Relaxed structures from a DFT study of Co(iPr-amd)2 adsorbed on Si-terminated CoSi2(111) precovered with 16.1 Si per nm²

They can include metastable forms and reference structures, such as a clean host or a free molecule. Learned potentials proposed many of the starting structures, and made any amorphous part.

A slab (C16Co49H34N4Si120, net moment 1.4 μB), relaxed in rev-vdW-DF2 with the first 72 atoms held:
223
Lattice="13.1029 0 0 -6.5515 11.3475 0 0 0 32.5" pbc="T T F"
Si 4.368 0 6
Si 10.919 0 6
Si 1.092 1.891 6
Si 7.643 1.891 6
Si -2.184 3.783 6
Si 4.368 3.783 6
Si 1.092 5.674 6
Si 7.643 5.674 6
Si -2.184 7.565 6
Si 4.368 7.565 6
Si -5.46 9.456 6
Si 1.092 9.456 6
Co 2.184 0 6.772
Co 8.735 0 6.772
Co -1.092 1.891 6.772
Co 5.46 1.891 6.772
Co 2.184 3.783 6.772
Co 8.735 3.783 6.772
Co -1.092 5.674 6.772
Co 5.459 5.674 6.772
Co -4.368 7.565 6.772
Co 2.184 7.565 6.772
Co -1.092 9.456 6.772
Co 5.459 9.456 6.772
Si 0 0 7.544
Si 6.551 0 7.544
Si 3.276 1.891 7.544
Si 9.827 1.891 7.544
Si 0 3.783 7.544
Si 6.551 3.783 7.544
Si -3.276 5.674 7.544
Si 3.276 5.674 7.544
Si 0 7.565 7.544
Si 6.551 7.565 7.544
Si -3.276 9.456 7.544
Si 3.276 9.456 7.544
Si 2.184 0 9.088
Si 8.735 0 9.088
Si -1.092 1.891 9.088
Si 5.46 1.891 9.088
Si 2.184 3.783 9.088
Si 8.735 3.783 9.088
Si -1.092 5.674 9.088
Si 5.459 5.674 9.088
Si -4.368 7.565 9.088
Si 2.184 7.565 9.088
Si -1.092 9.456 9.088
Si 5.459 9.456 9.088
Co 0 0 9.861
Co 6.551 0 9.861
Co 3.276 1.891 9.861
Co 9.827 1.891 9.861
Co 0 3.783 9.861
Co 6.551 3.783 9.861
Co -3.276 5.674 9.861
Co 3.276 5.674 9.861
Co 0 7.565 9.861
Co 6.551 7.565 9.861
Co -3.276 9.456 9.861
Co 3.276 9.456 9.861
Si 4.368 0 10.633
Si 10.919 0 10.633
Si 1.092 1.891 10.633
Si 7.643 1.891 10.633
Si -2.184 3.783 10.633
Si 4.368 3.783 10.633
Si 1.092 5.674 10.633
Si 7.643 5.674 10.633
Si -2.184 7.565 10.633
Si 4.368 7.565 10.633
Si -5.46 9.456 10.633
Si 1.092 9.456 10.633
Si 0 0 12.178
Si 6.551 0 12.178
Si 3.277 1.891 12.178
Si 9.827 1.891 12.177
Si 0 3.781 12.177
Si 6.552 3.781 12.178
Si 3.276 5.672 12.178
Si 9.826 5.673 12.178
Si -0.001 7.563 12.179
Si 6.551 7.564 12.179
Si -3.277 9.456 12.179
Si 3.275 9.455 12.178
Co 4.368 0 12.948
Co 1.095 1.891 12.949
Co 7.644 1.891 12.949
Co -2.185 3.783 12.948
Co 4.369 3.783 12.949
Co 1.093 5.673 12.947
Co 7.643 5.674 12.949
Co -2.185 7.566 12.946
Co 4.368 7.564 12.946
Co -5.46 9.456 12.948
Co 1.091 9.456 12.946
Co 4.367 11.346 12.947
Si 2.185 0 13.718
Si 8.736 0 13.715
Si -1.091 1.891 13.708
Si 5.461 1.891 13.715
Si 2.185 3.782 13.716
Si 8.736 3.783 13.716
Si -1.092 5.674 13.711
Si 5.46 5.674 13.717
Si -4.368 7.565 13.717
Si 2.184 7.565 13.714
Si -1.092 9.456 13.716
Si 5.46 9.456 13.716
Si -2.184 3.782 15.25
Si 1.093 5.672 15.248
Si -2.188 7.565 15.247
Si 4.367 7.563 15.247
Si 1.09 9.455 15.246
Si 7.642 9.455 15.249
Si -2.184 11.346 15.249
Si 4.367 11.345 15.248
Si 1.097 1.889 15.251
Si 7.645 1.891 15.251
Si 4.37 3.781 15.251
Si 7.643 5.674 15.251
Co -1.088 1.888 16.043
Co -1.091 5.678 16.049
Co 5.462 1.889 16.055
Co 2.188 3.783 16.059
Co 8.735 3.785 16.059
Co 5.46 5.676 16.059
Co 2.184 7.565 16.054
Co 8.733 7.567 16.059
Co -1.094 9.454 16.058
Co 5.458 9.452 16.057
Co -4.365 11.343 16.061
Co 2.183 11.344 16.056
Si 3.278 1.891 16.78
Si 9.831 1.891 16.769
Si 0.001 3.785 16.767
Si 6.552 3.784 16.779
Si -3.273 5.677 16.778
Si 3.278 5.677 16.78
Si 0.002 7.567 16.773
Si 6.552 7.567 16.784
Si -3.275 9.455 16.785
Si 3.276 9.457 16.776
Si -6.55 11.345 16.775
Si 0.001 11.345 16.777
Si 5.464 1.88 18.377
Si 12.016 1.88 18.359
Si 2.182 3.779 18.384
Si 8.732 3.778 18.383
Si -1.093 5.677 18.369
Si 5.458 5.673 18.382
Si 2.179 7.558 18.374
Si 8.728 7.563 18.383
Si -1.1 9.444 18.379
Si 5.453 9.444 18.38
Si -4.37 11.334 18.385
Si 2.179 11.338 18.379
Si 3.281 1.881 19.401
Si 9.844 1.884 19.382
Si -0.02 3.774 19.383
Si 6.542 3.776 19.41
Si -3.272 5.671 19.402
Si 3.275 5.675 19.416
Si 0.002 7.559 19.418
Si 6.548 7.56 19.435
Si -3.278 9.445 19.433
Si 3.266 9.444 19.414
Si -0.007 11.33 19.413
Si 6.54 11.341 19.404
H 1.329 2.98 21.833
H 1.78 0.779 21.929
H 8.598 2.47 21.896
H 2.697 11.34 21.924
H 2.675 4.138 21.988
H 8.193 4.645 21.966
H 0.707 5.464 21.964
H 7.263 1.303 22.056
H 4.281 9.943 22.21
H -0.861 6.835 22.264
C 1.799 3.713 22.503
H 8.542 6.285 22.548
H -5.114 10.486 22.516
C 8.154 1.714 22.557
H 6.02 9.908 22.572
H -2.594 6.878 22.654
C 1.752 0.146 22.826
C 9.141 0.595 22.852
C 0.827 4.826 22.865
C 8.224 5.28 22.862
C -1.613 6.551 23.016
C 5.043 10.221 22.955
H 2.779 0.066 23.217
C 11.563 0.351 23.207
N 10.464 1.118 23.205
N -0.492 4.299 23.223
C -1.588 5.069 23.245
Co 11.536 2.71 23.336
H 7.197 5.365 23.253
N -0.485 1.152 23.412
H 2.159 3.193 23.402
N 10.458 4.271 23.446
H 7.823 2.201 23.485
H 2.412 6.055 23.688
H 1.025 10.676 23.66
C 0.832 0.74 23.901
C 9.142 4.684 23.936
H -1.381 7.1 23.942
H 4.831 9.656 23.875
C 1.42 5.684 23.99
C 2.023 11.037 23.955
H 2.654 10.161 24.149
H 1.297 1.676 24.243
H 0.794 6.554 24.231
H 8.676 3.749 24.277
H 8.476 0.259 24.892
H 1.536 5.079 24.902
H -3.509 6.602 24.913
H 6.93 10.169 24.872
C -5.815 11.175 25.131
C 9.238 5.594 25.169
H 8.243 5.702 25.627
H -4.819 11.064 25.586
H 0.06 0.258 25.883
H 9.918 5.163 25.918

A slab (C16Co49H34N4Si120, net moment 1.5 μB), relaxed in rev-vdW-DF2 with the first 72 atoms held:
223
Lattice="13.1029 0 0 -6.5515 11.3475 0 0 0 32.5" pbc="T T F"
Si 4.368 0 6
Si 10.919 0 6
Si 1.092 1.891 6
Si 7.643 1.891 6
Si -2.184 3.783 6
Si 4.368 3.783 6
Si 1.092 5.674 6
Si 7.643 5.674 6
Si -2.184 7.565 6
Si 4.368 7.565 6
Si -5.46 9.456 6
Si 1.092 9.456 6
Co 2.184 0 6.772
Co 8.735 0 6.772
Co -1.092 1.891 6.772
Co 5.46 1.891 6.772
Co 2.184 3.783 6.772
Co 8.735 3.783 6.772
Co -1.092 5.674 6.772
Co 5.459 5.674 6.772
Co -4.368 7.565 6.772
Co 2.184 7.565 6.772
Co -1.092 9.456 6.772
Co 5.459 9.456 6.772
Si 0 0 7.544
Si 6.551 0 7.544
Si 3.276 1.891 7.544
Si 9.827 1.891 7.544
Si 0 3.783 7.544
Si 6.551 3.783 7.544
Si -3.276 5.674 7.544
Si 3.276 5.674 7.544
Si 0 7.565 7.544
Si 6.551 7.565 7.544
Si -3.276 9.456 7.544
Si 3.276 9.456 7.544
Si 2.184 0 9.088
Si 8.735 0 9.088
Si -1.092 1.891 9.088
Si 5.46 1.891 9.088
Si 2.184 3.783 9.088
Si 8.735 3.783 9.088
Si -1.092 5.674 9.088
Si 5.459 5.674 9.088
Si -4.368 7.565 9.088
Si 2.184 7.565 9.088
Si -1.092 9.456 9.088
Si 5.459 9.456 9.088
Co 0 0 9.861
Co 6.551 0 9.861
Co 3.276 1.891 9.861
Co 9.827 1.891 9.861
Co 0 3.783 9.861
Co 6.551 3.783 9.861
Co -3.276 5.674 9.861
Co 3.276 5.674 9.861
Co 0 7.565 9.861
Co 6.551 7.565 9.861
Co -3.276 9.456 9.861
Co 3.276 9.456 9.861
Si 4.368 0 10.633
Si 10.919 0 10.633
Si 1.092 1.891 10.633
Si 7.643 1.891 10.633
Si -2.184 3.783 10.633
Si 4.368 3.783 10.633
Si 1.092 5.674 10.633
Si 7.643 5.674 10.633
Si -2.184 7.565 10.633
Si 4.368 7.565 10.633
Si -5.46 9.456 10.633
Si 1.092 9.456 10.633
Si 6.556 0.002 12.176
Si 13.096 0.002 12.176
Si 3.268 1.89 12.179
Si 9.827 1.892 12.172
Si -0.006 3.781 12.177
Si 6.556 3.779 12.176
Si 3.275 5.675 12.177
Si 9.827 5.668 12.175
Si 0.003 7.569 12.178
Si 6.554 7.56 12.177
Si -3.275 9.454 12.177
Si 3.276 9.461 12.177
Co 4.369 -0.001 12.939
Co 4.368 3.783 12.938
Co 1.092 5.673 12.943
Co -2.183 7.562 12.943
Co 4.367 7.567 12.943
Co -5.46 9.458 12.941
Co 10.915 0.006 12.957
Co 1.082 1.891 12.957
Co 7.648 1.891 12.957
Co 10.916 3.779 12.958
Co 7.647 5.667 12.959
Co 1.096 9.462 12.958
Si 2.184 0.001 13.708
Si 8.736 0.002 13.735
Si 5.459 1.892 13.703
Si 12.006 1.893 13.736
Si 2.184 3.783 13.709
Si 8.737 3.78 13.733
Si -1.09 5.673 13.71
Si 5.46 5.675 13.708
Si -4.367 7.565 13.706
Si 2.184 7.566 13.712
Si -1.092 9.456 13.709
Si 5.46 9.458 13.705
Si 4.368 3.785 15.235
Si 1.094 5.67 15.242
Si -2.183 7.558 15.243
Si 4.366 7.568 15.242
Si -5.459 9.46 15.239
Si -2.181 11.342 15.237
Si 1.078 1.891 15.258
Si 7.633 1.888 15.255
Si -2.185 3.785 15.257
Si 7.647 5.666 15.261
Si 1.095 9.461 15.261
Si 4.367 11.344 15.255
Co 2.192 0.001 16.045
Co 5.445 1.893 16.039
Co 2.19 3.781 16.046
Co 5.454 5.676 16.047
Co -4.367 7.572 16.041
Co -1.096 9.449 16.048
Co 5.465 9.456 16.043
Co 8.738 0.007 16.096
Co 11.994 1.892 16.101
Co 8.735 3.769 16.092
Co -1.083 5.673 16.052
Co 2.185 7.561 16.051
Si 0.008 0.003 16.769
Si 6.541 0.002 16.766
Si 3.271 1.893 16.761
Si 9.821 1.891 16.75
Si 0.009 3.782 16.777
Si 6.543 3.784 16.77
Si -3.274 5.679 16.76
Si 3.275 5.674 16.767
Si 0.003 7.567 16.769
Si 6.554 7.564 16.758
Si -3.275 9.459 16.763
Si 3.281 9.453 16.77
Si 8.75 0.026 18.436
Si 5.422 1.893 18.354
Si 11.941 1.889 18.447
Si 8.743 3.729 18.434
Si 2.201 3.77 18.366
Si -1.072 5.664 18.368
Si 5.44 5.675 18.367
Si 2.179 7.542 18.373
Si -4.375 7.58 18.36
Si -1.112 9.432 18.37
Si 5.474 9.449 18.356
Si -4.347 11.344 18.365
Si 6.516 0.003 19.335
Si -3.272 5.68 19.321
Si 0.013 -0.001 19.35
Si 3.265 1.884 19.439
Si 0.022 3.765 19.375
Si 6.524 3.771 19.359
Si 3.268 5.66 19.434
Si -0.002 7.555 19.409
Si 6.546 7.558 19.381
Si 3.295 9.429 19.358
Si -3.285 9.451 19.435
Si 9.796 1.881 19.62
H 7.944 5.658 21.332
H 1.531 9.995 21.298
H -0.806 5.266 21.468
H 6.106 9.771 21.5
H 5.307 1.931 22.02
H -2.482 5.144 22
Co 9.667 1.853 22.209
H 6.435 5.412 22.24
H 0.305 9.137 22.25
H 3.672 10.016 22.219
H 6.095 0.003 22.267
N 11.049 0.527 22.319
C 7.517 5.586 22.343
C 1.098 9.899 22.304
H 0.724 0.381 22.372
N 11.421 2.651 22.436
C -1.444 5.133 22.354
N 7.883 1.049 22.462
N 8.31 3.183 22.498
C 5.732 9.638 22.526
C 11.986 1.444 22.595
C 7.338 2.261 22.6
H 5.645 3.586 22.552
H 5.458 8.578 22.639
H 0.927 2.076 22.838
C 5.868 2.535 22.752
H 7.656 6.563 22.834
C 4.484 10.487 22.791
C 0.512 11.217 22.789
C 0.307 1.184 22.991
H 0 3.73 23.029
H -1.289 6.002 23.012
H 1.873 9.524 22.986
C -1.099 3.834 23.078
C 8.232 4.5 23.151
H 9.275 4.825 23.23
H 6.551 9.848 23.23
H 5.489 2.276 23.752
H 0.386 0.883 24.048
C 4.128 10.455 24.283
C 0.232 11.115 24.298
H -0.442 10.266 24.491
H 3.241 11.07 24.486
C -1.483 3.862 24.566
H 6.609 4.247 24.617
C 7.694 4.416 24.588
H 3.928 9.424 24.614
H 6.317 0.671 24.709
H 10.531 3.936 24.692
H 1.167 10.935 24.85
H 4.963 10.849 24.885
H -1.148 2.943 25.072
H 8.186 3.604 25.145
H -1.017 4.723 25.068
H 7.895 5.362 25.112

A slab (C16Co49H34N4Si120, net moment 1.4 μB), relaxed in rev-vdW-DF2 with the first 72 atoms held:
223
Lattice="13.1029 0 0 -6.5515 11.3475 0 0 0 32.5" pbc="T T F"
Si 4.368 0 6
Si 10.919 0 6
Si 1.092 1.891 6
Si 7.643 1.891 6
Si -2.184 3.783 6
Si 4.368 3.783 6
Si 1.092 5.674 6
Si 7.643 5.674 6
Si -2.184 7.565 6
Si 4.368 7.565 6
Si -5.46 9.456 6
Si 1.092 9.456 6
Co 2.184 0 6.772
Co 8.735 0 6.772
Co -1.092 1.891 6.772
Co 5.46 1.891 6.772
Co 2.184 3.783 6.772
Co 8.735 3.783 6.772
Co -1.092 5.674 6.772
Co 5.459 5.674 6.772
Co -4.368 7.565 6.772
Co 2.184 7.565 6.772
Co -1.092 9.456 6.772
Co 5.459 9.456 6.772
Si 0 0 7.544
Si 6.551 0 7.544
Si 3.276 1.891 7.544
Si 9.827 1.891 7.544
Si 0 3.783 7.544
Si 6.551 3.783 7.544
Si -3.276 5.674 7.544
Si 3.276 5.674 7.544
Si 0 7.565 7.544
Si 6.551 7.565 7.544
Si -3.276 9.456 7.544
Si 3.276 9.456 7.544
Si 2.184 0 9.088
Si 8.735 0 9.088
Si -1.092 1.891 9.088
Si 5.46 1.891 9.088
Si 2.184 3.783 9.088
Si 8.735 3.783 9.088
Si -1.092 5.674 9.088
Si 5.459 5.674 9.088
Si -4.368 7.565 9.088
Si 2.184 7.565 9.088
Si -1.092 9.456 9.088
Si 5.459 9.456 9.088
Co 0 0 9.861
Co 6.551 0 9.861
Co 3.276 1.891 9.861
Co 9.827 1.891 9.861
Co 0 3.783 9.861
Co 6.551 3.783 9.861
Co -3.276 5.674 9.861
Co 3.276 5.674 9.861
Co 0 7.565 9.861
Co 6.551 7.565 9.861
Co -3.276 9.456 9.861
Co 3.276 9.456 9.861
Si 4.368 0 10.633
Si 10.919 0 10.633
Si 1.092 1.891 10.633
Si 7.643 1.891 10.633
Si -2.184 3.783 10.633
Si 4.368 3.783 10.633
Si 1.092 5.674 10.633
Si 7.643 5.674 10.633
Si -2.184 7.565 10.633
Si 4.368 7.565 10.633
Si -5.46 9.456 10.633
Si 1.092 9.456 10.633
Si 0 0 12.177
Si 3.274 1.89 12.178
Si 9.827 1.891 12.178
Si -0.002 3.782 12.178
Si 6.551 3.782 12.179
Si -3.277 5.674 12.178
Si 3.275 5.672 12.179
Si -0.002 7.563 12.179
Si 6.551 7.564 12.177
Si -3.276 9.455 12.177
Si 3.276 9.455 12.179
Si 0 11.346 12.178
Co 4.369 -0.001 12.947
Co 10.919 0.001 12.947
Co 1.09 1.893 12.949
Co 7.643 1.891 12.945
Co -2.185 3.783 12.949
Co 4.367 3.781 12.948
Co 1.092 5.673 12.948
Co 7.642 5.673 12.949
Co -2.184 7.565 12.95
Co 4.367 7.563 12.946
Co -5.46 9.455 12.948
Co 1.093 9.455 12.946
Si 2.184 0.001 13.708
Si 8.735 0 13.714
Si -1.092 1.892 13.716
Si 5.46 1.891 13.715
Si 2.184 3.783 13.718
Si 8.735 3.783 13.716
Si -1.092 5.674 13.716
Si 5.459 5.673 13.717
Si -4.368 7.565 13.716
Si 2.184 7.564 13.716
Si -1.092 9.456 13.714
Si 5.459 9.456 13.711
Si 10.918 0.001 15.248
Si 7.643 1.889 15.245
Si 4.367 3.78 15.25
Si 1.091 5.672 15.249
Si 4.367 7.56 15.247
Si 1.093 9.452 15.246
Si 7.641 9.455 15.25
Si -2.183 11.346 15.248
Si 1.089 1.894 15.251
Si 10.916 3.784 15.251
Si 7.641 5.672 15.25
Si -2.186 7.564 15.252
Co 2.184 0.004 16.042
Co 5.454 9.454 16.049
Co 5.463 1.89 16.056
Co 12.007 1.894 16.059
Co 2.185 3.784 16.062
Co 8.731 3.78 16.057
Co -1.091 5.674 16.056
Co 5.458 5.67 16.06
Co 2.186 7.562 16.058
Co 8.733 7.563 16.059
Co -1.088 9.455 16.055
Co 2.182 11.346 16.053
Si -0.001 0 16.766
Si 6.552 0 16.776
Si 3.279 1.893 16.775
Si 9.825 1.892 16.778
Si 0 3.784 16.783
Si 6.55 3.783 16.782
Si -3.276 5.673 16.778
Si 3.277 5.674 16.785
Si 0.003 7.566 16.778
Si 6.549 7.566 16.778
Si -3.275 9.46 16.768
Si 3.274 9.457 16.772
Si 2.18 0.002 18.358
Si 5.461 1.883 18.379
Si 12.002 1.883 18.384
Si 2.182 3.778 18.387
Si 8.722 3.772 18.379
Si -1.094 5.673 18.378
Si 5.453 5.661 18.384
Si 2.185 7.555 18.38
Si 8.729 7.557 18.383
Si -1.093 9.449 18.379
Si 5.446 9.447 18.369
Si 2.178 11.339 18.373
Si 3.275 1.877 19.404
Si 9.812 1.882 19.414
Si -0.009 3.78 19.41
Si 6.544 3.772 19.433
Si 3.273 5.667 19.436
Si 9.823 5.657 19.403
Si 0.005 7.56 19.416
Si 6.539 7.563 19.402
Si -3.29 9.467 19.381
Si 3.265 9.452 19.415
Si 0.001 11.337 19.417
Si 6.557 11.327 19.381
H -3.275 7.942 21.822
H -0.073 1.396 21.888
H 8.141 6.486 21.938
H 4.646 10.95 21.927
H 11.35 1.973 22.02
H 1.604 2.871 21.959
H -1.606 7.351 22.011
H -1.437 9.724 21.956
H 5.513 0.431 22.239
H 4.211 8.896 22.244
C 12.144 1.416 22.538
H 6.541 5.964 22.504
C -2.416 7.909 22.507
H 4.683 1.954 22.623
H 3.199 3.375 22.556
H 5.046 7.37 22.605
C 7.569 6.186 22.827
C 11.663 0.007 22.852
C 2.166 3.147 22.862
C -1.938 9.31 22.857
C 4.89 0.942 22.989
C 4.834 8.374 22.987
C 3.618 0.181 23.216
H 8.005 5.25 23.211
C 6.102 9.137 23.232
N -3.055 10.194 23.198
N 6.222 10.472 23.222
H 1.728 4.074 23.264
Co -4.967 10.332 23.331
N 2.398 0.699 23.415
H -2.704 7.352 23.41
N 7.321 8.619 23.438
H -0.712 1.963 23.46
H 9.783 0.745 23.639
H -0.09 8.555 23.704
C 10.591 0.064 23.948
H 5.479 1.018 23.916
C 2.101 2.04 23.922
C 7.62 7.268 23.914
H 4.243 8.28 23.911
C -0.907 9.234 23.991
H -0.467 10.212 24.226
H 3.591 10.43 24.153
H 1.056 1.975 24.257
H 8.662 7.329 24.261
H 11.031 0.445 24.883
H 3.986 2.586 24.912
H 5.729 6.686 24.872
H -1.384 8.842 24.904
C 6.778 6.881 25.137
C 2.933 2.393 25.162
H 2.532 3.304 25.629
H 7.18 5.961 25.586
H 2.893 1.58 25.901
H 6.805 7.676 25.896

A slab (C16Co49H34N4Si120, net moment 1.4 μB), relaxed in rev-vdW-DF2 with the first 72 atoms held:
223
Lattice="13.1029 0 0 -6.5515 11.3475 0 0 0 32.5" pbc="T T F"
Si 4.368 0 6
Si 10.919 0 6
Si 1.092 1.891 6
Si 7.643 1.891 6
Si -2.184 3.783 6
Si 4.368 3.783 6
Si 1.092 5.674 6
Si 7.643 5.674 6
Si -2.184 7.565 6
Si 4.368 7.565 6
Si -5.46 9.456 6
Si 1.092 9.456 6
Co 2.184 0 6.772
Co 8.735 0 6.772
Co -1.092 1.891 6.772
Co 5.46 1.891 6.772
Co 2.184 3.783 6.772
Co 8.735 3.783 6.772
Co -1.092 5.674 6.772
Co 5.459 5.674 6.772
Co -4.368 7.565 6.772
Co 2.184 7.565 6.772
Co -1.092 9.456 6.772
Co 5.459 9.456 6.772
Si 0 0 7.544
Si 6.551 0 7.544
Si 3.276 1.891 7.544
Si 9.827 1.891 7.544
Si 0 3.783 7.544
Si 6.551 3.783 7.544
Si -3.276 5.674 7.544
Si 3.276 5.674 7.544
Si 0 7.565 7.544
Si 6.551 7.565 7.544
Si -3.276 9.456 7.544
Si 3.276 9.456 7.544
Si 2.184 0 9.088
Si 8.735 0 9.088
Si -1.092 1.891 9.088
Si 5.46 1.891 9.088
Si 2.184 3.783 9.088
Si 8.735 3.783 9.088
Si -1.092 5.674 9.088
Si 5.459 5.674 9.088
Si -4.368 7.565 9.088
Si 2.184 7.565 9.088
Si -1.092 9.456 9.088
Si 5.459 9.456 9.088
Co 0 0 9.861
Co 6.551 0 9.861
Co 3.276 1.891 9.861
Co 9.827 1.891 9.861
Co 0 3.783 9.861
Co 6.551 3.783 9.861
Co -3.276 5.674 9.861
Co 3.276 5.674 9.861
Co 0 7.565 9.861
Co 6.551 7.565 9.861
Co -3.276 9.456 9.861
Co 3.276 9.456 9.861
Si 4.368 0 10.633
Si 10.919 0 10.633
Si 1.092 1.891 10.633
Si 7.643 1.891 10.633
Si -2.184 3.783 10.633
Si 4.368 3.783 10.633
Si 1.092 5.674 10.633
Si 7.643 5.674 10.633
Si -2.184 7.565 10.633
Si 4.368 7.565 10.633
Si -5.46 9.456 10.633
Si 1.092 9.456 10.633
Si 3.275 1.891 12.179
Si 9.826 1.89 12.179
Si 0 3.783 12.178
Si 6.551 3.783 12.178
Si -3.276 5.675 12.178
Si 3.276 5.675 12.177
Si 0.001 7.565 12.178
Si 6.551 7.566 12.177
Si -3.277 9.455 12.177
Si 3.276 9.455 12.176
Si -6.551 11.346 12.178
Si 0 11.346 12.178
Co 4.367 0 12.947
Co 10.919 -0.001 12.947
Co 1.092 1.891 12.947
Co 7.643 1.892 12.947
Co -2.185 3.784 12.945
Co 4.367 3.784 12.946
Co 1.093 5.674 12.949
Co 7.644 5.675 12.948
Co -2.183 7.566 12.947
Co 1.094 9.456 12.949
Co 4.368 7.566 12.95
Co -5.459 9.457 12.951
Si 2.184 0.001 13.717
Si 8.736 0.001 13.715
Si -1.093 1.892 13.711
Si 5.458 1.893 13.712
Si 2.184 3.783 13.716
Si 8.735 3.784 13.715
Si -1.091 5.675 13.714
Si 5.46 5.675 13.715
Si -4.367 7.566 13.716
Si 2.185 7.566 13.718
Si -1.091 9.457 13.714
Si 5.46 9.457 13.715
Si 1.089 1.891 15.248
Si 7.64 1.892 15.248
Si 4.366 3.786 15.247
Si 10.916 3.784 15.245
Si 7.645 5.675 15.249
Si -2.183 7.565 15.249
Si -2.184 11.345 15.248
Si 4.366 11.345 15.248
Si 1.093 5.674 15.251
Si 4.368 7.565 15.252
Si -5.457 9.456 15.253
Si 1.095 9.456 15.251
Co 5.453 1.894 16.049
Co 12.005 1.893 16.049
Co 2.186 0.003 16.06
Co 8.735 0.003 16.056
Co 2.183 3.781 16.058
Co 8.734 3.783 16.057
Co -1.092 5.673 16.053
Co 5.463 5.674 16.056
Co -4.365 7.564 16.058
Co 2.185 7.565 16.061
Co -1.087 9.455 16.053
Co 5.462 9.457 16.056
Si 0.001 0.006 16.77
Si 6.551 0.006 16.772
Si 3.275 1.895 16.779
Si 9.825 1.895 16.775
Si -0.001 3.783 16.774
Si 6.551 3.782 16.776
Si -3.274 5.675 16.779
Si 3.279 5.674 16.778
Si 0.001 7.564 16.776
Si 6.555 7.567 16.779
Si -3.271 9.459 16.778
Si 3.278 9.46 16.778
Si 2.186 0.001 18.383
Si 5.443 1.892 18.368
Si 11.995 1.891 18.367
Si 2.18 3.775 18.382
Si 8.728 3.779 18.38
Si -1.096 5.665 18.373
Si 5.467 5.669 18.378
Si 2.18 7.563 18.386
Si 8.73 7.558 18.384
Si -1.083 9.45 18.375
Si 5.461 9.452 18.377
Si 2.184 11.343 18.381
Si 6.543 0.01 19.394
Si 13.093 0.007 19.389
Si 3.273 1.89 19.438
Si 9.818 1.891 19.418
Si -0.012 3.77 19.405
Si 6.542 3.768 19.411
Si 3.285 5.673 19.395
Si 9.829 5.666 19.416
Si -0.009 7.551 19.414
Si 6.541 7.565 19.416
Si -3.264 9.449 19.394
Si 3.286 9.45 19.408
H 1.35 9.107 21.64
H -5.33 10.119 21.578
H 1.882 4.833 21.71
H 7.512 5.923 21.725
H 8.839 0.064 22.032
H 12.212 1.027 22.241
H 0.171 10.274 22.275
H 10.473 1.281 22.483
H 3.937 4.002 22.535
H 1.413 7.191 22.537
H 7.96 8.602 22.468
C 1.088 9.716 22.518
H 7.118 4.458 22.645
H 0.363 5.113 22.577
C -5.103 9.696 22.568
C 1.458 5.083 22.694
C 7.55 5.466 22.725
H -4.075 9.985 22.835
C 11.368 0.819 22.917
C 2.206 10.683 22.867
H 8.608 5.358 23.009
N 3.35 6.767 23.02
N 3.494 9.999 23.007
Co 4.466 8.323 23.149
C 4.642 10.684 23.085
C 1.929 6.461 23.175
C 4.39 5.962 23.272
N 5.479 6.742 23.32
N 5.636 9.816 23.294
H 1.694 4.273 23.399
C 4.358 4.47 23.437
H 0.869 9.051 23.365
H -6.06 11.325 23.547
H 5.362 4.067 23.589
C 7.002 10.222 23.599
C 6.825 6.357 23.74
H 7.381 7.303 23.758
H 11.578 1.308 23.882
H 7.432 0.619 24.017
C 8.394 0.098 24.149
H 3.731 4.18 24.292
H 9.151 0.845 24.421
C 1.502 6.705 24.629
H 0.409 6.623 24.732
H 1.815 7.703 24.967
C 7.362 9.834 25.039
H 1.742 10.739 24.988
C 6.873 5.805 25.172
H 7.306 8.748 25.188
H 6.421 4.807 25.255
H 1.967 5.96 25.296
H -4.72 10.164 25.281
H 7.919 5.726 25.504
H 6.665 10.304 25.749
H 6.342 6.479 25.861
